Relaxed point defects in BiIn8Ga24P31 (R3m)

Each is one defect in a periodic cell, named by the atoms that it adds and removes. Nearby atoms may have rearranged, and its site needn't be the most stable one. Unless it was free, the lattice is the bulk crystal's, which may come from another functional.

Ga in place of one P atom (BiGa25In8P30, charge -1, atomic moments summing to 0.6 μB), relaxed in r2SCAN:
64
Lattice="7.9112 4.5675 6.4528 -7.9112 4.5675 6.4528 0 -9.135 6.4528" pbc="T T T"
Bi -0.016 0 2.472
In 0 -4.551 3.226
P -1.943 -1.113 5.648
P 0.004 -4.562 5.747
P 1.919 -1.117 5.653
P -0.013 2.227 5.65
P -3.972 2.293 5.748
P 3.951 2.262 5.739
Ga -1.99 1.145 6.448
Ga 1.971 1.143 6.448
Ga 3.954 4.547 6.434
Ga 1.981 -5.687 6.477
Ga -0.011 -2.284 6.454
Ga 5.925 1.13 6.47
Ga -3.945 4.578 6.466
P -1.911 -5.586 8.831
P 1.915 -5.605 8.846
P -0.003 -2.37 8.84
P -5.816 1.14 8.845
P 5.809 1.137 8.845
P -2.065 1.184 8.84
P 2.058 1.181 8.835
P 3.872 4.468 8.835
P -3.894 4.472 8.857
P 3.955 -2.286 8.96
P -3.946 -2.24 8.987
P -0.036 4.525 8.983
In -3.922 -6.842 9.669
In 3.949 -6.841 9.673
Ga -0.001 -6.631 9.739
Ga -5.863 -3.417 9.714
Ga -2 -3.378 9.685
Ga 1.994 -3.406 9.659
Ga -3.927 -0.011 9.685
In 0.001 0.007 9.677
Ga 3.948 -0.026 9.667
Ga -5.754 3.326 9.74
Ga 5.731 3.318 9.743
Ga -1.953 3.401 9.682
Ga 1.925 3.417 9.677
Ga 0.015 6.789 9.688
P 2.077 -3.407 12.016
P 5.832 -3.373 12.029
P 3.965 -0.098 12.023
P -2.043 -3.378 12.079
P -5.8 -3.315 12.076
P -3.949 -0.086 12.077
P -1.877 3.46 12.073
P 1.896 3.452 12.072
P -0.032 6.689 12.058
P 0.014 -0.02 12.19
In 0.028 -4.534 12.938
Ga 2.046 -1.2 12.905
Ga -1.969 -1.137 12.921
Ga 5.933 -1.132 12.886
In 3.933 2.247 12.941
In -3.923 2.283 12.917
Ga 0.009 2.257 12.925
Ga 1.969 5.698 12.903
P -1.91 -1.111 15.304
Ga 1.811 -1.052 15.278
P 0.004 2.206 15.313
Ga -1.986 1.141 16.108
In 0.033 -0.013 19.08

In in place of one P atom (BiGa24In9P30, charge -2), loosely relaxed in r2SCAN:
64
Lattice="7.9112 4.5675 6.4528 -7.9112 4.5675 6.4528 0 -9.135 6.4528" pbc="T T T"
Bi 0.113 -0.056 2.627
In 3.934 2.27 3.227
P -2.01 -1.099 5.637
P -0.052 -4.606 5.732
In 1.932 -1.107 5.703
P -3.983 2.301 5.716
P -0.052 2.327 5.653
P 3.953 2.35 5.741
Ga 1.97 -5.681 6.429
Ga -0.094 -2.334 6.442
Ga 5.894 1.13 6.434
Ga -1.996 1.163 6.418
Ga 1.959 1.262 6.454
P -5.787 1.061 8.727
P -3.858 4.493 8.74
P -1.928 -5.594 8.813
P 1.914 -5.602 8.829
P -0.039 -2.386 8.838
P 5.812 1.15 8.834
P -2.056 1.186 8.816
P 3.877 4.492 8.82
P 2.07 1.25 8.855
P -3.956 -2.312 8.969
P 0.007 4.572 8.983
P 4.013 -2.309 9.075
In 0.025 0.007 9.627
In -3.944 -6.835 9.656
Ga -0.016 -6.635 9.741
Ga -1.977 -3.395 9.689
Ga 1.982 -3.379 9.657
Ga 5.954 -3.439 9.731
Ga -3.921 -0.052 9.666
In -7.893 0.036 9.669
Ga 3.935 -0.018 9.676
Ga -5.522 3.167 9.71
Ga -1.955 3.428 9.667
Ga 1.954 3.433 9.7
Ga 5.738 3.351 9.726
Ga -0.017 6.843 9.667
P -5.835 -3.355 12.02
P -2.055 -3.359 12.047
P -0.023 6.732 12.031
P 2.056 -3.353 12.056
P 5.853 -3.377 12.084
P -3.924 -0.121 12.062
P 3.939 -0.082 12.069
P 1.878 3.45 12.054
P -1.877 3.453 12.061
P -0.018 0.006 12.167
Ga -3.929 -4.54 12.848
Ga 1.967 5.673 12.835
In -0.011 -4.482 12.938
Ga 3.968 -4.541 12.882
Ga -1.985 -1.152 12.892
Ga 5.923 -1.158 12.88
Ga 1.962 -1.124 12.891
Ga -0.008 2.291 12.888
In 3.909 2.287 12.924
In -3.854 2.216 13.029
P -1.908 -1.097 15.29
P 1.883 -1.091 15.285
P -0.013 2.202 15.286
Ga 1.971 1.16 16.11
In 0.022 -0.005 19.234

In in place of one P atom (BiGa24In9P30, charge -1, atomic moments summing to 0.6 μB), loosely relaxed in r2SCAN:
64
Lattice="7.9112 4.5675 6.4528 -7.9112 4.5675 6.4528 0 -9.135 6.4528" pbc="T T T"
Bi 0.13 -0.071 2.641
In 0.014 -4.544 3.235
In 3.937 2.275 3.241
In 1.801 -1.029 5.61
P -2.011 -1.112 5.666
P -3.969 2.292 5.719
P -0.053 2.341 5.679
P -0.056 -4.621 5.75
P 3.965 2.359 5.753
Ga 1.954 -5.707 6.445
Ga -1.99 1.155 6.443
Ga -0.124 -2.369 6.49
Ga 5.908 1.153 6.453
Ga 1.971 1.31 6.485
P -5.784 1.026 8.73
P -3.811 4.504 8.74
P -1.911 -5.624 8.825
P 1.92 -5.603 8.84
P 5.821 1.143 8.848
P -2.053 1.176 8.837
P 3.906 4.494 8.837
P -0.05 -2.394 8.867
P 2.068 1.252 8.866
P -3.959 -2.339 8.965
P 3.961 -2.284 8.972
P 0.029 4.597 8.981
In 0.027 0.004 9.645
Ga -5.451 3.131 9.645
In -3.947 -6.833 9.662
Ga -1.989 -3.422 9.691
Ga 1.975 -3.381 9.662
Ga 5.927 -3.425 9.678
Ga -3.916 -0.087 9.658
Ga 3.93 -0.015 9.667
Ga -1.91 3.429 9.653
Ga 1.967 3.445 9.693
Ga 0.005 -6.639 9.767
Ga 5.747 3.332 9.755
P -5.834 -3.367 12.028
P -2.064 -3.349 12.049
P -1.856 3.489 12.045
P 1.872 3.458 12.047
P 5.834 -3.37 12.057
P 2.063 -3.347 12.056
P -3.958 -0.131 12.051
P 3.938 -0.091 12.058
P -0.015 6.746 12.05
P -0.02 0.006 12.18
Ga -3.926 -4.551 12.843
Ga 1.977 5.68 12.831
In -0.012 -4.456 12.939
Ga 3.965 -4.535 12.896
Ga 5.911 -1.161 12.887
Ga -1.99 -1.139 12.9
Ga 1.965 -1.122 12.896
In -3.848 2.231 12.891
Ga -0.002 2.289 12.894
In 3.891 2.274 12.921
P -1.916 -1.094 15.288
P 1.881 -1.095 15.288
P -0.015 2.201 15.283
Ga -0.017 -2.275 16.135
Ga 1.964 1.146 16.112
In 0.013 0.008 19.237

P in place of one Ga atom (Bi2Ga47In16P63, charge +2), relaxed in r2SCAN:
128
Lattice="7.9112 -4.5675 12.9056 -7.9112 -4.5675 12.9056 0 -9.135 -12.9056" pbc="T T T"
Bi -0.056 -9.111 -10.448
P 1.956 -10.265 -7.394
P -1.931 -10.248 -7.249
P -0.004 -6.902 -7.245
P 0.012 -11.494 -4.087
P 2.06 -7.957 -4.091
P -2.059 -7.949 -4.061
P 3.941 -11.411 -3.956
P -3.952 -11.421 -3.941
P 0.001 -4.577 -3.942
Ga 0.003 -2.311 -3.26
Ga -1.996 -12.535 -3.239
Ga 1.99 -12.536 -3.239
Ga -3.938 -9.167 -3.23
Ga 3.939 -9.159 -3.234
In 0.001 -9.124 -3.238
Ga -1.947 -5.709 -3.234
Ga 1.948 -5.704 -3.236
P -5.809 -12.474 -0.887
P 5.806 -12.49 -0.87
P -0.017 -2.424 -0.885
P -2.067 -12.512 -0.826
P 2.057 -12.501 -0.848
P -3.945 -9.219 -0.843
P 3.943 -9.219 -0.842
P -1.891 -5.672 -0.846
P 1.891 -5.653 -0.824
P -0.003 -9.131 -0.714
In 0 -13.672 0.014
Ga -1.982 -10.273 0
Ga 1.973 -10.27 0.002
In -3.936 -6.854 0.017
Ga -0.002 -6.848 0.005
In 3.939 -6.849 0.015
P 3.898 -13.788 2.387
P -5.976 -10.159 2.376
P -1.897 -10.242 2.386
P 1.887 -10.222 2.388
P 5.985 -10.177 2.382
P 0.01 -6.925 2.391
P -2.113 -3.454 2.38
P -3.987 -13.857 2.455
P -0.029 -13.708 2.515
P -3.958 -6.856 2.516
P 3.942 -6.822 2.517
P 2.104 -3.318 2.453
In -3.974 -11.391 3.247
Ga -0.001 -11.441 3.217
In 3.949 -11.405 3.228
Ga -1.997 -7.98 3.215
Ga 1.993 -7.977 3.218
In -0.03 -4.549 3.247
P -1.867 -14.799 5.636
P 1.894 -14.804 5.617
P 0.01 -11.546 5.581
P -5.845 -7.939 5.616
P -2.095 -7.929 5.58
P 2.103 -7.932 5.581
P 5.853 -7.945 5.617
P -3.963 -4.665 5.62
P 3.969 -4.676 5.643
P -3.931 -11.411 5.747
P 3.956 -11.422 5.742
P -0.001 -4.592 5.747
In 0.002 -9.127 6.207
Ga -5.917 -12.505 6.419
Ga -0.038 -2.326 6.423
Ga -1.962 -12.557 6.465
Ga 1.99 -12.569 6.455
Ga 5.92 -12.552 6.464
Ga -3.96 -9.128 6.46
Ga 3.968 -9.145 6.46
Ga -5.934 -5.71 6.459
Ga -1.992 -5.712 6.456
Ga 1.98 -5.719 6.463
P -2.092 -12.565 8.848
P 2.101 -12.567 8.843
P -4.017 -9.223 8.848
P 4.018 -9.227 8.847
P -6.016 -5.666 8.842
P 6.02 -5.666 8.847
P -1.925 -5.608 8.843
P 1.925 -5.612 8.846
P 0.003 -16.075 8.85
Bi 0 -9.138 8.945
Ga -5.915 -3.419 9.644
In 0.005 -13.69 9.674
Ga -2.172 -10.383 9.748
Ga 2.173 -10.388 9.748
In -3.954 -6.845 9.67
In 3.955 -6.85 9.676
Ga -0.002 -6.635 9.75
P -1.919 -10.246 12.108
P 1.925 -10.248 12.108
P 0.003 -6.905 12.115
P -0.001 -13.693 12.19
P -3.945 -6.857 12.196
P 3.944 -6.858 12.192
Ga -1.978 -14.82 12.89
Ga 1.98 -14.811 12.886
Ga 0.005 -11.418 12.915
Ga -5.931 -7.959 12.865
Ga -1.965 -7.997 12.907
Ga 1.976 -7.999 12.913
Ga 5.905 -8.009 12.889
Ga -3.98 -4.587 12.869
Ga 3.937 -4.584 12.894
P 0.001 -11.503 15.303
P -2.045 -7.955 15.3
P 2.058 -7.949 15.3
Ga -1.99 -12.514 16.139
Ga 1.993 -12.517 16.139
Ga 3.918 -9.18 16.144
In 0.014 -9.137 16.143
Ga 1.935 -5.722 16.14
Ga 0.027 -15.699 16.23
Ga -3.893 -9.144 16.185
Ga 5.689 -5.883 16.232
P -5.784 -5.792 16.167
Ga -1.939 -5.757 16.178
P 0.003 -9.14 18.658
In 0.008 -13.66 19.376
Ga -1.961 -10.289 19.375
In -3.896 -6.877 19.353
Ga 0.019 -6.866 19.377
In 3.926 -6.871 19.377
Ga -1.992 -7.984 22.554
In 0.018 -9.136 25.474

Ga in place of one Bi atom (BiGa49In16P62, charge -2), relaxed in r2SCAN:
128
Lattice="7.9112 -4.5675 12.9056 -7.9112 -4.5675 12.9056 0 -9.135 -12.9056" pbc="T T T"
In -0.002 -9.14 -12.856
Ga 0.008 -9.122 -10.376
Ga -1.938 -10.263 -9.706
Ga 0.001 -6.878 -9.68
P -1.906 -10.238 -7.269
P 1.916 -10.238 -7.267
P 0.005 -6.908 -7.249
In -3.941 -11.404 -6.45
Ga 0.005 -11.395 -6.445
In 3.95 -11.405 -6.448
Ga -1.951 -8.004 -6.45
Ga 1.96 -8.005 -6.446
P 0.005 -11.508 -4.051
P 2.06 -7.954 -4.051
P -2.06 -7.947 -4.057
P -3.956 -11.422 -3.94
P 3.962 -11.422 -3.938
P 0.004 -4.571 -3.935
Ga -5.92 -12.554 -3.219
Ga 5.928 -12.554 -3.224
Ga -1.992 -12.522 -3.217
Ga 1.997 -12.526 -3.219
Ga -3.93 -9.172 -3.214
Ga 3.935 -9.172 -3.212
In -0.003 -9.131 -3.222
Ga -1.94 -5.715 -3.221
Ga 1.943 -5.718 -3.217
Ga 0.005 -2.3 -3.224
P -5.859 -12.521 -0.866
P 5.861 -12.517 -0.873
P 0.003 -2.376 -0.872
P -2.069 -12.513 -0.831
P 2.074 -12.515 -0.832
P -3.957 -9.236 -0.828
P 3.956 -9.239 -0.826
P -1.888 -5.664 -0.835
P 1.884 -5.667 -0.832
P 0 -9.144 -0.698
Ga -3.978 -13.693 0.02
In 0.002 -13.662 0.019
Ga 3.984 -13.692 0.019
Ga -5.933 -10.304 0.017
Ga -1.984 -10.282 0.013
Ga 1.98 -10.284 0.014
Ga 5.933 -10.304 0.018
In -3.927 -6.865 0.017
Ga -0.004 -6.86 0.014
In 3.928 -6.866 0.017
Ga -1.954 -3.42 0.01
Ga 1.957 -3.422 0.015
P -3.938 -13.817 2.402
P 3.941 -13.817 2.4
P -6.026 -10.194 2.398
P -1.906 -10.243 2.399
P 1.903 -10.24 2.4
P 6.028 -10.194 2.4
P 0 -6.94 2.402
P -2.091 -3.394 2.389
P 2.095 -3.398 2.395
P 0.002 -13.715 2.517
P 3.961 -6.852 2.516
P -3.959 -6.849 2.516
Ga -1.975 -14.826 3.21
Ga 1.98 -14.827 3.21
In -3.994 -11.435 3.203
Ga -0.002 -11.445 3.203
In 3.991 -11.433 3.2
Ga -5.917 -7.992 3.212
Ga -1.997 -7.99 3.199
Ga 1.995 -7.988 3.203
Ga 5.921 -7.99 3.212
Ga -3.942 -4.58 3.214
Ga 3.951 -4.584 3.216
In 0 -4.531 3.198
Ga 1.947 -1.134 3.208
P -1.892 -14.804 5.609
P 1.898 -14.806 5.607
P 0.003 -11.548 5.577
P -5.85 -7.94 5.609
P -2.095 -7.926 5.573
P 2.102 -7.926 5.577
P 5.858 -7.936 5.609
P 3.968 -4.651 5.612
P -3.957 -4.649 5.61
P -3.967 -11.427 5.737
P 3.972 -11.43 5.733
P 0.001 -4.553 5.731
In 0.003 -9.127 6.202
Ga -1.992 -12.565 6.442
Ga 1.999 -12.569 6.44
Ga 3.975 -9.152 6.442
Ga -3.965 -9.149 6.447
Ga -1.973 -5.689 6.44
Ga 1.976 -5.686 6.438
Ga 0.004 -15.983 6.459
In -7.908 -9.125 6.461
Ga -5.922 -5.708 6.456
P 0.006 -16.076 8.845
P -2.098 -12.571 8.843
P 2.103 -12.573 8.842
P -4.021 -9.227 8.847
P 4.024 -9.225 8.842
P -6.015 -5.661 8.841
P 6.023 -5.663 8.837
P -1.925 -5.601 8.84
P 1.928 -5.605 8.838
Bi 0.005 -9.137 8.951
In 0.003 -13.697 9.685
Ga -2.175 -10.39 9.749
Ga 2.181 -10.392 9.749
In -3.954 -6.843 9.687
In 3.961 -6.843 9.686
Ga 0.001 -6.625 9.751
P -1.925 -10.251 12.111
P 1.927 -10.25 12.11
P 0.001 -6.904 12.116
P 0 -13.718 12.2
P -3.968 -6.849 12.2
P 3.968 -6.848 12.2
Ga 0.001 -11.44 12.911
Ga -1.992 -7.984 12.907
Ga 1.994 -7.984 12.907
P 0.003 -11.504 15.3
P -2.064 -7.943 15.295
P 2.068 -7.944 15.295
In 0.002 -9.122 16.116
P 0.012 -9.133 18.641
Ga -1.972 -10.271 19.358
